Relaxed structures: F-43m GaP(110) on Fddd Sc2S3(001)

2 cells of GaP(110) on 1 of Sc2S3(001), with [1-12] along [110]; the film is strained by −3.9% and −4.5% in the plane and +2.8% along its normal. The learned potential PET-MAD placed the film on the substrate, for up to three pairs of terminations. DFT then relaxed up to 6 Å on each side of the interface, with the rest of the substrate held and the rest of the film rigid, and the same atoms of each slab alone.

The interface (20 Ga, 20 P, 24 S and 16 Sc atoms), relaxed in r2SCAN+rVV10:
80
Lattice="6.3706 0 0 2.0897 6.0181 0 0 0 53.76" pbc="T T F"
S 2.259 1.589 6.802
S 6.2 4.431 6.798
Sc 4.229 3.014 7.062
Sc 7.413 3.011 8.538
Sc 3.185 0.003 8.574
S 5.282 1.504 8.667
S 3.172 4.516 8.668
S 2.132 1.573 10.402
S 6.33 4.447 10.403
Sc 4.229 3.01 10.518
S 5.3 1.571 12.338
Sc 1.045 3.009 12.28
S 3.16 4.447 12.338
Sc 0 0 14.072
S 2.082 1.552 14.125
S 6.379 4.466 14.125
Sc 4.23 3.009 14.178
S 5.363 1.483 15.912
S 3.097 4.535 15.912
Sc 1.045 3.009 15.97
Sc 0 0 17.793
S 2.052 1.526 17.852
S 6.408 4.492 17.852
Sc 3.185 0 19.585
S 5.334 1.457 19.638
S 3.126 4.561 19.638
Sc 1.045 3.009 19.691
S 2.115 1.438 21.425
S 6.345 4.58 21.425
Sc 0 0 21.483
Sc 5.265 6.014 23.294
S 5.284 1.45 23.354
S 3.163 4.577 23.366
S 2.147 1.479 25.105
Sc 4.229 2.99 25.119
S 6.301 4.542 25.107
Sc 6.347 0.013 25.174
S 5.293 1.528 26.931
S 3.217 4.537 26.907
Sc 5.26 6.015 26.909
P 2.326 1.595 28.883
P 6.502 4.703 28.882
Ga 2.283 3.894 28.978
Ga 4.545 0.982 29.237
Ga 1.443 0.959 30.93
Ga 5.604 4.077 30.928
P 3.388 4.684 30.907
P 5.672 1.783 31.033
P 2.406 1.704 32.925
Ga 2.424 4.001 32.924
P 6.62 4.741 32.926
Ga 4.586 1.01 32.95
Ga 1.392 1.003 34.907
P 5.589 1.722 34.906
Ga 5.622 4.012 34.907
P 3.449 4.731 34.906
Ga 4.577 1.003 36.881
P 2.404 1.722 36.881
Ga 2.437 4.012 36.881
P 6.634 4.731 36.881
Ga 1.392 1.003 38.855
P 5.589 1.722 38.855
Ga 5.622 4.012 38.855
P 3.449 4.731 38.855
Ga 4.577 1.003 40.83
P 2.404 1.722 40.829
Ga 2.437 4.012 40.83
P 6.634 4.731 40.829
Ga 1.378 0.987 42.77
P 5.569 1.702 42.824
Ga 5.608 3.996 42.77
P 3.429 4.712 42.824
P 2.403 1.71 44.734
P 6.633 4.719 44.734
Ga 4.585 0.997 44.864
Ga 2.445 4.006 44.864
Ga 1.079 0.77 46.362
Ga 5.31 3.779 46.362
P 5.435 1.601 46.997
P 3.294 4.61 46.997

The strained slab of F-43m GaP(110) alone (20 Ga and 20 P atoms), relaxed in r2SCAN+rVV10:
40
Lattice="6.3706 0 0 2.0897 6.0181 0 0 0 32" pbc="T T F"
P 2.238 1.606 6.853
P 6.468 4.615 6.854
Ga 4.256 0.775 7.496
Ga 2.115 3.785 7.496
Ga 1.4 1.011 8.992
Ga 5.63 4.02 8.992
P 5.582 1.72 9.118
P 3.442 4.729 9.118
P 2.376 1.707 11.034
P 6.606 4.717 11.035
Ga 4.559 0.994 11.089
Ga 2.418 4.003 11.089
Ga 1.383 1.006 13.038
P 5.581 1.724 13.038
Ga 5.613 4.015 13.038
P 3.44 4.733 13.038
Ga 4.569 1.006 15.013
P 2.396 1.724 15.012
Ga 2.428 4.015 15.013
P 6.626 4.733 15.012
Ga 1.383 1.006 16.987
P 5.581 1.724 16.987
Ga 5.613 4.015 16.987
P 3.44 4.733 16.987
Ga 4.569 1.006 18.961
P 2.396 1.724 18.961
Ga 2.428 4.015 18.961
P 6.626 4.733 18.961
Ga 1.369 0.989 20.901
Ga 5.599 3.998 20.901
P 5.561 1.705 20.956
P 3.42 4.714 20.956
P 2.394 1.712 22.866
P 6.625 4.721 22.866
Ga 4.577 0.999 22.996
Ga 2.436 4.008 22.996
Ga 1.071 0.772 24.494
Ga 5.301 3.781 24.494
P 5.426 1.603 25.129
P 3.286 4.612 25.129
